Relaxed surfaces of In2O3 (P-3)

Miller indices refer to the conventional cell with roughly a = 5.6 Å, c = 14.8 Å. A slab's termination, or an adsorbate's site, needn't be the most stable one. Unless it was free, the lattice is the bulk crystal's, which may come from another functional.

A (0001) slab (12 In and 18 O atoms), relaxed in r2SCAN+rVV10:
30
Lattice="5.6635 0 0 -2.8317 4.9047 0 0 0 26.48" pbc="T T F"
O 0 0 7.152
O 0 3.27 7.303
O 2.832 1.635 7.41
In -0.917 1.593 8.09
In 1.911 3.314 8.09
In -0.993 4.903 8.09
O 0.692 1.563 9.583
O -1.825 3.524 9.583
O 1.132 4.723 9.583
In 0 3.27 10.709
In 0 0 11.065
O -0.829 1.772 12.073
O 1.712 3.301 12.073
O -0.883 4.737 12.073
In 2.832 1.635 12.784
In 0 3.27 13.696
O 3.715 0.168 14.407
O 1.12 1.604 14.407
O 3.661 3.133 14.407
In 0 0 15.415
In 2.832 1.635 15.771
O 1.699 0.182 16.897
O 4.656 1.381 16.897
O 2.139 3.342 16.897
In 3.825 0.002 18.39
In 0.921 1.591 18.39
In 3.749 3.312 18.39
O 0 3.27 19.07
O 2.832 1.635 19.177
O 0 0 19.328

A (0001) slab (24 In and 36 O atoms), relaxed in r2SCAN+rVV10 with the first 32 atoms held:
60
Lattice="5.6635 0 0 -2.8317 4.9047 0 0 0 41.5497" pbc="T T F"
In 2.832 1.635 12.782
In 0 3.27 13.698
O 3.716 0.168 14.406
O 1.119 1.603 14.406
O 3.66 3.134 14.406
In 0 0 15.417
In 2.832 1.635 15.768
O 1.703 0.183 16.896
O 4.653 1.383 16.896
O 2.139 3.338 16.896
In 3.821 0.003 18.389
In 0.924 1.593 18.389
In 3.75 3.308 18.389
O 0 3.27 19.068
O 2.832 1.635 19.19
O 0 0 19.31
O 0 0 22.24
O 0 3.27 22.359
O 2.832 1.635 22.482
In -0.918 1.597 23.161
In 1.908 3.311 23.161
In -0.99 4.901 23.161
O 0.693 1.566 24.654
O -1.821 3.522 24.654
O 1.129 4.721 24.654
In 0 3.27 25.782
In 0 0 26.133
O -0.828 1.77 27.144
O 1.713 3.302 27.144
O -0.884 4.737 27.144
In 2.832 1.635 27.852
In 0 3.27 28.768
O 0 0 7.152
O 0 3.27 7.303
O 2.832 1.635 7.41
In -0.917 1.593 8.09
In 1.911 3.314 8.09
In -0.993 4.903 8.09
O 0.692 1.563 9.583
O -1.825 3.524 9.583
O 1.132 4.723 9.583
In 0 3.27 10.709
In 0 0 11.065
O -0.829 1.772 12.073
O 1.712 3.301 12.073
O -0.883 4.737 12.073
O 3.715 0.168 29.477
O 1.12 1.604 29.477
O 3.661 3.133 29.477
In 0 0 30.485
In 2.832 1.635 30.841
O 1.699 0.182 31.966
O 4.656 1.381 31.966
O 2.139 3.342 31.966
In 3.825 0.002 33.46
In 0.921 1.591 33.46
In 3.749 3.312 33.46
O 0 3.27 34.139
O 2.832 1.635 34.247
O 0 0 34.398
